Relaxed structures: R-3m PdCoO2(01-12) on Fm-3m NaCl(110)

4 cells of PdCoO2(01-12) on 3 of NaCl(110), with [2-1-10] along [001]; the film is strained by −1.5% and −4.0% in the plane and +2.8% along its normal. The learned potential PET-MAD placed the film on the substrate, for up to three pairs of terminations. DFT then relaxed up to 6 Å on each side of the interface, with the rest of the substrate held and the rest of the film rigid, and the same atoms of each slab alone.

The interface (30 Cl, 20 Co, 30 Na, 40 O and 20 Pd atoms), relaxed in r2SCAN+rVV10:
140
Lattice="0 5.5514 0 -11.7764 0 0 0 0 44.8" pbc="T T F"
Cl -9.809 0 7.087
Cl -5.883 0 7.087
Cl -1.958 0 7.087
Na -9.818 2.779 7.287
Na -5.893 2.779 7.287
Na -1.967 2.779 7.287
Na -11.77 0.002 9.006
Na -7.845 0.002 9.006
Na -3.919 0.002 9.006
Cl -7.852 2.776 9.1
Cl -3.927 2.776 9.1
Cl -0.001 2.776 9.1
Cl -9.813 0 11.026
Cl -5.887 0 11.026
Cl -1.962 0 11.026
Na -9.817 2.776 11.074
Na -5.891 2.776 11.074
Na -1.966 2.776 11.074
Na -7.851 0 13.008
Na -3.925 0 13.008
Na 0 0 13.008
Cl -7.851 2.776 13.008
Cl -3.925 2.776 13.008
Cl 0 2.776 13.008
Cl -9.814 0 14.971
Cl -5.888 0 14.971
Cl -1.963 0 14.971
Na -9.814 2.776 14.971
Na -5.888 2.776 14.971
Na -1.963 2.776 14.971
Na -7.851 0 16.934
Na -3.925 0 16.934
Na 0 0 16.934
Cl -7.851 2.776 16.934
Cl -3.925 2.776 16.934
Cl 0 2.776 16.934
Cl -9.814 0 18.896
Cl -5.888 0 18.896
Cl -1.963 0 18.896
Na -9.814 2.776 18.896
Na -5.888 2.776 18.896
Na -1.963 2.776 18.896
Na -7.831 0.005 20.824
Cl -0.005 2.78 20.755
Na -3.923 0.005 20.85
Na -0.012 0.004 20.892
Cl -7.767 2.781 20.921
Cl -3.972 2.78 20.912
Na -9.791 2.786 22.686
Cl -9.729 0.011 22.79
Na -1.966 2.785 22.784
Cl -5.892 0.009 22.891
Cl -2.026 0.009 22.854
Na -5.857 2.786 23.038
Cl -11.696 2.791 24.353
Na -7.842 0.013 24.688
Na -3.966 0.012 24.749
Na -11.748 0.016 24.775
Cl -3.767 2.787 24.959
Cl -8.193 2.794 25.131
O -6.357 1.357 26.823
O -6.358 4.25 26.82
O -0.504 1.373 26.881
O -0.505 4.234 26.878
Co -7.409 2.803 27.356
Co -7.357 0.028 27.519
Co -1.507 0.028 27.538
Pd -10.42 1.403 27.505
Pd -4.532 1.405 27.512
Co -1.509 2.804 27.47
Pd -10.42 4.205 27.505
Pd -4.533 4.203 27.511
O -8.518 1.423 28.037
O -8.518 4.185 28.037
O -2.643 1.425 28.079
O -2.644 4.183 28.079
O -6.9 2.804 29.214
O -6.907 0.028 29.3
O -1.02 0.028 29.314
O -1.016 2.804 29.268
Pd -10.929 0.028 29.884
Pd -5.048 0.028 29.874
Co -7.988 1.427 29.852
Co -2.106 1.422 29.879
Pd -10.933 2.804 29.867
Pd -5.057 2.804 29.873
Co -7.988 4.182 29.852
Co -2.107 4.187 29.879
O -9.072 0.029 30.475
O -3.193 0.029 30.483
O -9.076 2.804 30.468
O -3.198 2.805 30.485
O -7.44 1.419 31.678
O -1.551 1.417 31.688
O -7.44 4.19 31.678
O -1.552 4.191 31.688
Co -8.525 0.029 32.289
Co -2.637 0.029 32.289
Pd -11.469 1.414 32.287
Pd -5.581 1.414 32.287
Co -8.525 2.805 32.289
Co -2.637 2.805 32.289
Pd -11.469 4.19 32.287
Pd -5.581 4.19 32.287
O -9.611 1.417 32.893
O -3.723 1.417 32.893
O -9.611 4.192 32.893
O -3.723 4.192 32.893
O -7.971 0.027 34.092
O -2.082 0.027 34.092
O -7.971 2.803 34.092
O -2.082 2.803 34.092
Pd -6.11 0.028 34.685
Pd -0.222 0.028 34.685
Co -9.051 1.415 34.711
Co -3.163 1.415 34.711
Pd -6.11 2.804 34.685
Pd -0.222 2.804 34.685
Co -9.051 4.191 34.711
Co -3.163 4.191 34.711
O -10.135 0.028 35.304
O -4.247 0.028 35.304
O -10.135 2.804 35.304
O -4.247 2.804 35.304
O -8.52 1.414 36.537
O -2.632 1.414 36.537
O -8.52 4.19 36.537
O -2.632 4.19 36.537
Co -9.679 0.026 37.098
Co -3.791 0.026 37.098
Pd -6.61 1.415 37.058
Pd -0.722 1.415 37.058
Co -9.679 2.801 37.098
Co -3.791 2.801 37.098
Pd -6.61 4.191 37.058
Pd -0.722 4.191 37.058
O -10.667 1.414 37.737
O -4.778 1.414 37.737
O -10.667 4.189 37.737
O -4.778 4.189 37.737

The strained slab of R-3m PdCoO2(01-12) alone (20 Co, 40 O and 20 Pd atoms), relaxed in r2SCAN+rVV10:
80
Lattice="0 5.5514 0 -11.7764 0 0 0 0 24" pbc="T T F"
O -6.345 1.419 6.57
O -0.456 1.419 6.57
O -6.345 4.195 6.57
O -0.456 4.195 6.57
Co -7.346 0.031 7.194
Co -1.458 0.031 7.194
Pd -10.392 1.419 7.218
Pd -4.504 1.419 7.218
Co -7.346 2.807 7.194
Co -1.458 2.807 7.194
Pd -10.392 4.195 7.218
Pd -4.504 4.195 7.218
O -8.495 1.419 7.769
O -2.607 1.419 7.769
O -8.495 4.195 7.769
O -2.607 4.195 7.769
O -6.875 0.031 8.989
O -0.987 0.031 8.989
O -6.875 2.807 8.989
O -0.987 2.807 8.989
Pd -10.905 0.031 9.588
Pd -5.017 0.031 9.588
Co -7.962 1.419 9.579
Co -2.074 1.419 9.579
Pd -10.905 2.807 9.588
Pd -5.017 2.807 9.588
Co -7.962 4.194 9.579
Co -2.074 4.194 9.579
O -9.049 0.031 10.192
O -3.16 0.031 10.192
O -9.049 2.807 10.192
O -3.16 2.807 10.192
O -7.406 1.418 11.396
O -1.518 1.418 11.396
O -7.406 4.194 11.396
O -1.518 4.194 11.396
Co -8.491 0.031 12.003
Co -2.603 0.031 12.003
Pd -11.435 1.415 12.001
Pd -5.547 1.415 12.001
Co -8.491 2.807 12.003
Co -2.603 2.807 12.003
Pd -11.435 4.191 12.001
Pd -5.547 4.191 12.001
O -9.577 1.418 12.607
O -3.688 1.418 12.607
O -9.577 4.194 12.607
O -3.688 4.194 12.607
O -7.936 0.029 13.806
O -2.048 0.029 13.806
O -7.936 2.805 13.806
O -2.048 2.805 13.806
Pd -6.076 0.03 14.399
Pd -0.187 0.03 14.399
Co -9.016 1.417 14.425
Co -3.128 1.417 14.425
Pd -6.076 2.805 14.399
Pd -0.187 2.805 14.399
Co -9.016 4.192 14.425
Co -3.128 4.192 14.425
O -10.1 0.029 15.019
O -4.212 0.029 15.019
O -10.1 2.805 15.019
O -4.212 2.805 15.019
O -8.486 1.415 16.251
O -2.597 1.415 16.251
O -8.486 4.191 16.251
O -2.597 4.191 16.251
Co -9.645 0.027 16.812
Co -3.756 0.027 16.812
Pd -6.576 1.417 16.772
Pd -0.688 1.417 16.772
Co -9.645 2.803 16.812
Co -3.756 2.803 16.812
Pd -6.576 4.193 16.772
Pd -0.688 4.193 16.772
O -10.632 1.415 17.451
O -4.744 1.415 17.451
O -10.632 4.191 17.451
O -4.744 4.191 17.451
